Relaxed crystal structures

AgGaSnSe4 (I-4), relaxed in HSEsol:
{"group": "I-4", "cell": {"a": 5.871, "c": 10.724}, "sites": [["Ag", "2a", 0, 0, 0], ["Ga", "2c", 0, 0.5, 0.25], ["Sn", "2b", 0, 0, 0.5], ["Se", "8g", 0.2387, 0.2478, 0.6425]]}

CdGa2Se4 (I-4), relaxed in HSEsol:
{"group": "I-4", "cell": {"a": 5.741, "c": 10.716}, "sites": [["Cd", "2a", 0, 0, 0], ["Ga", "2c", 0, 0.5, 0.25], ["Ga", "2b", 0, 0, 0.5], ["Se", "8g", 0.2264, 0.2398, 0.6384]]}

CdGa2S4 (I-4), relaxed in HSEsol:
{"group": "I-4", "cell": {"a": 5.536, "c": 10.131}, "sites": [["Cd", "2a", 0, 0, 0], ["Ga", "2c", 0, 0.5, 0.25], ["Ga", "2b", 0, 0, 0.5], ["S", "8g", 0.2322, 0.23, 0.6359]]}

CdGaAlS4 (I-4), relaxed in HSEsol:
{"group": "I-4", "cell": {"a": 5.558, "c": 10.146}, "sites": [["Cd", "2a", 0, 0, 0], ["Ga", "2c", 0, 0.5, 0.25], ["Al", "2b", 0, 0, 0.5], ["S", "8g", 0.2341, 0.2243, 0.6333]]}

CdGaAlS4 (I-4), relaxed in HSEsol:
{"group": "I-4", "cell": {"a": 5.167, "c": 11.489}, "sites": [["Al", "2a", 0, 0, 0], ["Cd", "2c", 0, 0.5, 0.25], ["Ga", "2b", 0, 0, 0.5], ["S", "8g", 0.2305, 0.2731, 0.6169]]}

Li3CdGaS4 (I-4), relaxed in HSEsol:
{"group": "I-4", "cell": {"a": 5.528, "c": 11.366}, "sites": [["Cd", "2a", 0, 0, 0], ["Ga", "2c", 0, 0.5, 0.25], ["Li", "2d", 0, 0.5, 0.75], ["Li", "4f", 0, 0.5, 0.9922], ["S", "8g", 0.255, 0.2215, 0.6284]]}

LiCd2GaS4 (I-4), relaxed in HSEsol:
{"group": "I-4", "cell": {"a": 5.58, "c": 11.221}, "sites": [["Cd", "2a", 0, 0, 0], ["Ga", "2c", 0, 0.5, 0.25], ["Cd", "2d", 0, 0.5, 0.75], ["Li", "2b", 0, 0, 0.5], ["S", "8g", 0.2599, 0.2212, 0.6287]]}

CdGaAlS4 (P222), relaxed in HSEsol:
{"group": "P222", "cell": {"a": 5.188, "b": 5.152, "c": 5.769}, "sites": [["Cd", "1a", 0, 0, 0], ["Ga", "1f", 0.5, 0, 0.5], ["Al", "1g", 0, 0.5, 0.5], ["S", "4u", 0.2671, 0.271, 0.2673]]}

CdGaAlS4 (P3m1), relaxed in HSEsol:
{"group": "P3m1", "cell": {"a": 3.733, "c": 12.515}, "sites": [["Cd", "1a", 0, 0, 0.5], ["S", "1b", "1/3", "2/3", 0.6165], ["Ga", "1b", "1/3", "2/3", 0.79], ["S", "1c", "2/3", "1/3", 0.8664], ["S", "1c", "2/3", "1/3", 0.383], ["Al", "1c", "2/3", "1/3", 0.211], ["S", "1b", "1/3", "2/3", 0.1379]]}
